Relaxed surfaces of Ru2AlGe (Fm-3m)

Miller indices refer to the conventional cell with roughly a = 6.0 Å. A slab's termination, or an adsorbate's site, needn't be the most stable one. Unless it was free, the lattice is the bulk crystal's, which may come from another functional.

A (110) slab (7 Al, 7 Ge and 14 Ru atoms), relaxed in r2SCAN:
28
Lattice="4.2183 0 0 0 5.9656 0 0 0 27.075" pbc="T T F"
Al 0 0 7.195
Ge 0 2.983 7.196
Ru 2.109 1.507 7.274
Ru 2.109 4.459 7.274
Ge 2.109 0 9.298
Al 2.109 2.983 9.314
Ru 0 1.493 9.361
Ru 0 4.472 9.361
Al 0 0 11.434
Ru 2.109 1.487 11.428
Ge 0 2.983 11.435
Ru 2.109 4.479 11.428
Ge 2.109 0 13.538
Ru 0 1.492 13.538
Al 2.109 2.983 13.538
Ru 0 4.474 13.538
Al 0 0 15.641
Ru 2.109 1.487 15.647
Ge 0 2.983 15.64
Ru 2.109 4.479 15.647
Ru 0 1.493 17.714
Ru 0 4.472 17.714
Ge 2.109 0 17.777
Al 2.109 2.983 17.761
Ru 2.109 1.507 19.801
Ru 2.109 4.459 19.801
Al 0 0 19.88
Ge 0 2.983 19.879

A (331) slab (16 Al, 16 Ge and 32 Ru atoms), relaxed in r2SCAN:
64
Lattice="8.4367 0 0 2.1092 9.1937 0 0 0 25.3689" pbc="T T F"
Ge 4.215 2.751 7.377
Ru 2.156 1.382 7.677
Ru 6.275 1.392 7.677
Al 2.111 9.18 7.887
Al 6.323 9.168 7.941
Ru 4.217 7.716 8.318
Ru 8.439 7.749 8.312
Ge 2.11 6.3 8.555
Ge 6.325 6.295 8.564
Ru 4.222 4.811 8.847
Ru 8.433 4.874 8.971
Al 2.084 3.376 9.224
Al 6.351 3.375 9.237
Ru 8.44 1.946 9.569
Ru 4.213 1.945 9.719
Ge 2.107 0.472 9.979
Ge 6.329 0.482 9.985
Ru 2.1 8.227 10.343
Ru 6.338 8.225 10.341
Al 4.218 6.776 10.633
Al 8.438 6.771 10.628
Ru 2.134 5.316 10.948
Ru 6.304 5.315 10.975
Ge 4.22 3.893 11.282
Ge 8.435 3.866 11.287
Ru 2.099 2.425 11.683
Ru 6.337 2.429 11.671
Al 4.221 0.953 12.046
Al 8.435 0.988 11.972
Ru 4.218 8.714 12.348
Ru 8.439 8.717 12.38
Ge 2.114 7.259 12.68
Ge 6.323 7.258 12.689
Ru 4.219 5.802 13.021
Ru 8.435 5.8 12.989
Al 2.107 4.37 13.323
Al 6.329 4.335 13.397
Ru 4.229 2.897 13.686
Ru 8.427 2.894 13.698
Ge 2.107 1.43 14.087
Ge 6.329 1.456 14.082
Ru 0.024 0.008 14.394
Ru 4.194 0.007 14.421
Al 4.219 7.74 14.736
Al 8.435 7.745 14.741
Ru 2.099 6.292 15.027
Ru 6.337 6.289 15.026
Ge 8.435 4.841 15.384
Ge 4.221 4.851 15.389
Ru 2.115 3.378 15.65
Ru 6.324 3.377 15.8
Al 4.244 1.947 16.145
Al 8.413 1.948 16.132
Ru 6.331 0.449 16.398
Ru 2.105 0.512 16.522
Ge 2.111 8.221 16.805
Ge 6.326 8.216 16.814
Ru 4.22 6.8 17.051
Ru 8.434 6.767 17.056
Al 2.114 5.348 17.428
Al 6.325 5.336 17.482
Ru 4.171 3.941 17.692
Ru 8.489 3.931 17.692
Ge 2.113 2.572 17.992

A (210) slab (16 Al, 16 Ge and 32 Ru atoms), relaxed in r2SCAN:
64
Lattice="5.9656 0 0 0 13.3396 0 0 0 25.0917" pbc="T T F"
Ge 0 6.401 7.414
Al 0 13.062 7.393
Ru 1.582 4.613 8.031
Ru 4.384 4.613 8.031
Ru 1.621 11.279 8.018
Ru 4.345 11.279 8.018
Ge 0 2.712 8.521
Al 0 9.398 8.503
Al 2.983 2.555 8.558
Ge 2.983 9.248 8.606
Ru 1.465 0.68 9.181
Ru 4.501 0.68 9.181
Ru 1.484 7.357 9.166
Ru 4.482 7.357 9.166
Al 0 5.285 9.908
Ge 2.983 5.381 9.89
Ge 0 11.965 9.898
Al 2.983 12.069 9.915
Ru 1.49 3.307 10.6
Ru 4.475 3.307 10.6
Ru 1.487 9.986 10.597
Ru 4.479 9.986 10.597
Ge 0 8.003 11.147
Al 0 1.329 11.163
Ge 2.983 1.325 11.197
Al 2.983 8.006 11.215
Ru 1.49 6.028 11.862
Ru 4.476 6.028 11.862
Ru 1.487 12.694 11.878
Ru 4.478 12.694 11.878
Ge 0 3.992 12.55
Al 2.983 4.012 12.536
Ge 2.983 10.681 12.542
Al 0 10.661 12.556
Ru 1.496 1.98 13.214
Ru 4.47 1.98 13.214
Ru 1.493 8.645 13.23
Ru 4.473 8.645 13.23
Ge 0 0.009 13.894
Al 2.983 0.005 13.928
Al 0 6.667 13.877
Ge 2.983 6.67 13.945
Ru 1.496 4.687 14.495
Ru 4.47 4.687 14.495
Ru 1.492 11.366 14.491
Ru 4.473 11.366 14.491
Al 0 2.604 15.176
Ge 2.983 2.708 15.194
Ge 0 9.293 15.202
Al 2.983 9.389 15.184
Ru 1.518 0.654 15.911
Ru 4.448 0.654 15.911
Ru 1.499 7.316 15.926
Ru 4.467 7.316 15.926
Ge 0 5.426 16.486
Al 0 12.119 16.533
Al 2.983 5.275 16.589
Ge 2.983 11.961 16.571
Ru 1.362 3.395 17.074
Ru 4.603 3.395 17.074
Ru 1.401 10.06 17.061
Ru 4.564 10.06 17.061
Al 2.983 1.611 17.698
Ge 2.983 8.273 17.677

A (211) slab (9 Al, 9 Ge and 18 Ru atoms), relaxed in r2SCAN:
36
Lattice="4.2183 0 0 0 10.3328 0 0 0 24.1619" pbc="T T F"
Ru 2.109 0.842 7.337
Al 2.109 3.458 7.265
Ge 2.109 8.618 7.293
Ru 2.109 6.059 7.351
Ru 0 2.593 8.405
Ge 0 5.175 8.383
Ru 0 7.758 8.423
Al 0 10.329 8.412
Ge 2.109 1.724 9.655
Ru 2.109 4.298 9.682
Al 2.109 6.887 9.679
Ru 2.109 9.458 9.696
Al 0 3.443 10.824
Ge 0 8.604 10.838
Ru 0 0.867 10.874
Ru 0 6.027 10.877
Al 2.109 0 12.081
Ru 2.109 2.587 12.073
Ge 2.109 5.166 12.081
Ru 2.109 7.746 12.089
Ge 0 1.729 13.323
Ru 0 4.306 13.285
Al 0 6.89 13.337
Ru 0 9.466 13.287
Ru 2.109 0.875 14.466
Al 2.109 3.446 14.483
Ru 2.109 6.035 14.48
Ge 2.109 8.609 14.507
Al 0 0.004 15.75
Ru 0 2.575 15.738
Ge 0 5.158 15.779
Ru 0 7.74 15.757
Ru 2.109 4.274 16.811
Ru 2.109 9.491 16.825
Ge 2.109 1.714 16.868
Al 2.109 6.875 16.897
